Relaxed surfaces of ZrGa3 (I4/mmm)

Miller indices refer to the conventional cell with roughly a = 3.9 Å, c = 9.1 Å. A slab's termination, or an adsorbate's site, needn't be the most stable one. Unless it was free, the lattice is the bulk crystal's, which may come from another functional.

A (001) slab (6 Ga and 2 Zr atoms), relaxed in RPBE with the first 4 atoms held:
8
Lattice="3.9506 0 0 0 3.9506 0 0 0 21.943" pbc="T T F"
Ga 1.975 0 6.258
Ga 0 1.975 6.258
Ga 0 0 8.564
Zr 1.975 1.975 8.564
Ga 1.975 0 10.92
Ga 0 1.975 10.92
Zr 0 0 13.118
Ga 1.975 1.975 13.583

A (001) slab (6 Ga and 2 Zr atoms), relaxed in RPBE with the first 4 atoms held:
8
Lattice="3.9506 0 0 0 3.9506 0 0 0 21.943" pbc="T T F"
Ga 1.975 1.975 5.896
Zr 0 0 6.362
Ga 1.975 0 8.564
Ga 0 1.975 8.564
Ga 0 0 10.735
Zr 1.975 1.975 10.98
Ga 1.975 0 13.195
Ga 0 1.975 13.195

A (001) slab with CO added as an adsorbate (1 C, 12 Ga, 1 O and 4 Zr atoms), relaxed in RPBE with the first 8 atoms held:
18
Lattice="3.9506 3.9506 0 -3.9506 3.9506 0 0 0 21.943" pbc="T T F"
Ga 0 1.975 6.258
Ga -1.975 3.951 6.258
Ga 1.975 3.951 6.258
Ga 0 5.926 6.258
Ga 0 0 8.564
Zr -1.975 1.975 8.564
Zr 1.975 1.975 8.564
Ga 0 3.951 8.564
Ga -0.001 1.927 10.888
Ga -1.946 3.945 10.923
Ga 1.944 3.946 10.924
Ga -0.001 5.949 10.879
Zr -0.002 4.103 13.197
Zr -0.001 7.715 13.253
Ga -1.77 1.938 13.455
Ga 1.766 1.938 13.456
C -0.002 5.696 14.637
O -0.001 6.744 15.325

A (001) slab with CO added as an adsorbate (1 C, 12 Ga, 1 O and 4 Zr atoms), relaxed in RPBE with the first 8 atoms held:
18
Lattice="3.9506 3.9506 0 -3.9506 3.9506 0 0 0 21.943" pbc="T T F"
Ga 0 1.975 6.258
Ga -1.975 3.951 6.258
Ga 1.975 3.951 6.258
Ga 0 5.926 6.258
Ga 0 0 8.564
Zr -1.975 1.975 8.564
Zr 1.975 1.975 8.564
Ga 0 3.951 8.564
Ga 0.002 1.982 10.926
Ga -1.969 3.952 10.926
Ga 1.972 3.953 10.925
Ga 0.002 5.923 10.925
Zr 0.001 3.952 13.11
Zr 0.002 0.002 13.17
Ga -1.974 1.977 13.601
Ga 1.977 1.977 13.597
C 0.004 0.004 15.427
O 0.005 0.005 16.587

A (001) slab (12 Ga and 4 Zr atoms), relaxed in RPBE with the first 8 atoms held:
16
Lattice="3.9506 3.9506 0 -3.9506 3.9506 0 0 0 21.943" pbc="T T F"
Ga 0 1.975 6.258
Ga -1.975 3.951 6.258
Ga 1.975 3.951 6.258
Ga 0 5.926 6.258
Ga 0 0 8.564
Zr -1.975 1.975 8.564
Zr 1.975 1.975 8.564
Ga 0 3.951 8.564
Ga -0.001 1.981 10.937
Ga -1.976 3.956 10.935
Ga 1.974 3.957 10.936
Ga -0.001 5.932 10.932
Zr -0.001 0.002 13.128
Zr -0.002 3.959 13.127
Ga -1.976 1.98 13.588
Ga 1.972 1.98 13.59
